Relaxed structures: Pm-3m TbHg(100) on P63/mmc Ru(10-11)

3 cells of TbHg(100) on 3 of Ru(10-11), with [011] along [2-1-1-3]; the film is strained by +0.8% and −4.6% in the plane and +2.5% along its normal. The learned potential PET-MAD placed the film on the substrate, for up to three pairs of terminations. DFT then relaxed up to 6 Å on each side of the interface, with the rest of the substrate held and the rest of the film rigid, and the same atoms of each slab alone.

The interface (12 Hg, 36 Ru and 12 Tb atoms), relaxed in r2SCAN+rVV10:
60
Lattice="1.3496 4.8653 0 -8.0975 0 0 0 0 40.32" pbc="T T F"
Ru -5.4 4.692 7.309
Ru -2.7 4.692 7.309
Ru -0.001 4.692 7.309
Ru -6.748 2.472 7.593
Ru -4.049 2.472 7.593
Ru -1.35 2.472 7.593
Ru -5.4 0.918 9.265
Ru -2.701 0.918 9.265
Ru -0.002 0.918 9.265
Ru -5.399 3.544 9.569
Ru -2.7 3.544 9.569
Ru 0 3.544 9.569
Ru -6.749 2.057 11.318
Ru -4.049 2.057 11.318
Ru -1.35 2.057 11.318
Ru -6.748 4.677 11.655
Ru -4.049 4.677 11.655
Ru -1.35 4.677 11.655
Ru -5.402 3.183 13.356
Ru -2.699 3.189 13.357
Ru 0.003 3.179 13.361
Ru -6.753 0.927 13.702
Ru -4.052 0.925 13.68
Ru -1.348 0.924 13.696
Ru -6.739 4.314 15.421
Ru -4.058 4.332 15.406
Ru -1.354 4.306 15.397
Ru -2.707 2.048 15.718
Ru 0.009 2.031 15.774
Ru -5.427 2.075 15.776
Ru -1.39 0.51 17.423
Ru -4.05 0.595 17.416
Ru -6.728 0.518 17.51
Ru -1.378 3.113 17.703
Ru -3.981 3.196 17.696
Ru -6.799 3.184 17.793
Tb -0.181 1.137 19.788
Tb -5.177 2.615 19.949
Tb -1.989 4.41 19.951
Hg -5.879 0.236 21.93
Hg -2.652 1.926 21.926
Hg 0.472 3.526 21.87
Tb -0.218 1.085 23.705
Tb -5.17 2.689 23.735
Tb -2.015 4.332 23.73
Hg -5.842 0.267 25.593
Hg -2.693 1.889 25.593
Hg 0.456 3.511 25.593
Tb -0.219 1.078 27.486
Tb -5.168 2.7 27.486
Tb -2.018 4.322 27.486
Hg -5.84 0.272 29.395
Hg -2.691 1.893 29.395
Hg 0.459 3.515 29.395
Tb -0.22 1.073 31.296
Tb -5.168 2.695 31.296
Tb -2.019 4.317 31.296
Hg -5.847 0.263 33.013
Hg -2.698 1.885 33.013
Hg 0.451 3.506 33.013

The strained slab of Pm-3m TbHg(100) alone (12 Hg and 12 Tb atoms), relaxed in r2SCAN+rVV10:
24
Lattice="1.3496 4.8653 0 -8.0975 0 0 0 0 26.88" pbc="T T F"
Tb -0.218 1.028 7.022
Tb -5.167 2.65 7.018
Tb -2.016 4.271 7.019
Hg -5.84 0.217 8.696
Hg -2.695 1.839 8.697
Hg 0.457 3.461 8.7
Tb -0.219 1.028 10.688
Tb -5.167 2.65 10.688
Tb -2.019 4.272 10.688
Hg -5.843 0.217 12.535
Hg -2.694 1.839 12.535
Hg 0.455 3.461 12.535
Tb -0.219 1.028 14.428
Tb -5.168 2.65 14.428
Tb -2.019 4.271 14.428
Hg -5.84 0.221 16.337
Hg -2.691 1.843 16.337
Hg 0.458 3.465 16.337
Tb -0.22 1.023 18.238
Tb -5.168 2.645 18.238
Tb -2.019 4.267 18.238
Hg -5.847 0.213 19.955
Hg -2.698 1.835 19.955
Hg 0.451 3.456 19.955

The interface (12 Hg, 36 Ru and 12 Tb atoms), relaxed in r2SCAN+rVV10:
60
Lattice="1.3496 4.8653 0 -8.0975 0 0 0 0 40.32" pbc="T T F"
Ru -5.4 4.692 7.453
Ru -2.7 4.692 7.453
Ru -0.001 4.692 7.453
Ru -6.748 2.472 7.737
Ru -4.049 2.472 7.737
Ru -1.35 2.472 7.737
Ru -5.4 0.918 9.409
Ru -2.701 0.918 9.409
Ru -0.002 0.918 9.409
Ru -5.399 3.544 9.713
Ru -2.7 3.544 9.713
Ru 0 3.544 9.713
Ru -6.749 2.057 11.462
Ru -4.049 2.057 11.462
Ru -1.35 2.057 11.462
Ru -6.748 4.677 11.799
Ru -4.049 4.677 11.799
Ru -1.35 4.677 11.799
Ru -5.402 3.182 13.496
Ru -2.698 3.184 13.495
Ru 0.005 3.187 13.502
Ru -6.758 0.927 13.834
Ru -4.051 0.926 13.83
Ru -1.347 0.933 13.832
Ru -6.747 4.345 15.583
Ru -4.059 4.32 15.567
Ru -1.341 4.334 15.566
Ru -5.425 2.079 15.891
Ru -2.675 2.076 15.88
Ru 0.004 2.088 15.917
Ru -4.071 0.558 17.479
Ru -6.731 0.548 17.6
Ru -1.35 0.563 17.589
Ru -4.018 3.12 17.836
Ru -6.713 3.199 17.876
Ru -1.377 3.227 17.899
Hg -3.035 0.627 19.888
Hg 0.009 1.895 19.87
Hg -5.109 3.999 20.058
Tb -2.487 3.057 21.429
Tb -5.579 1.451 21.577
Tb 0.574 4.525 21.655
Hg -3.189 0.588 23.545
Hg -0.062 2.149 23.541
Hg -4.94 3.843 23.541
Tb -5.656 1.386 25.369
Tb -2.507 3.007 25.369
Tb 0.642 4.629 25.369
Hg -3.181 0.575 27.263
Hg -0.032 2.197 27.263
Hg -4.981 3.818 27.263
Tb -5.657 1.38 29.114
Tb -2.508 3.002 29.114
Tb 0.641 4.624 29.114
Hg -3.184 0.574 31.111
Hg -0.035 2.196 31.111
Hg -4.984 3.818 31.111
Tb -5.657 1.378 32.855
Tb -2.508 3 32.855
Tb 0.641 4.622 32.855

The strained slab of Pm-3m TbHg(100) alone (12 Hg and 12 Tb atoms), relaxed in r2SCAN+rVV10:
24
Lattice="1.3496 4.8653 0 -8.0975 0 0 0 0 26.88" pbc="T T F"
Hg -3.173 0.593 6.884
Hg -0.024 2.215 6.884
Hg -4.972 3.837 6.884
Tb -5.645 1.404 8.64
Tb -2.496 3.026 8.64
Tb 0.653 4.647 8.64
Hg -3.172 0.596 10.552
Hg -0.023 2.217 10.552
Hg -4.971 3.839 10.552
Tb -5.646 1.406 12.459
Tb -2.497 3.027 12.459
Tb 0.652 4.649 12.459
Hg -3.171 0.595 14.353
Hg -0.022 2.217 14.353
Hg -4.971 3.838 14.353
Tb -5.647 1.4 16.204
Tb -2.498 3.022 16.204
Tb 0.651 4.644 16.204
Hg -3.174 0.595 18.201
Hg -0.025 2.216 18.201
Hg -4.974 3.838 18.201
Tb -5.647 1.399 19.945
Tb -2.498 3.02 19.945
Tb 0.651 4.642 19.945
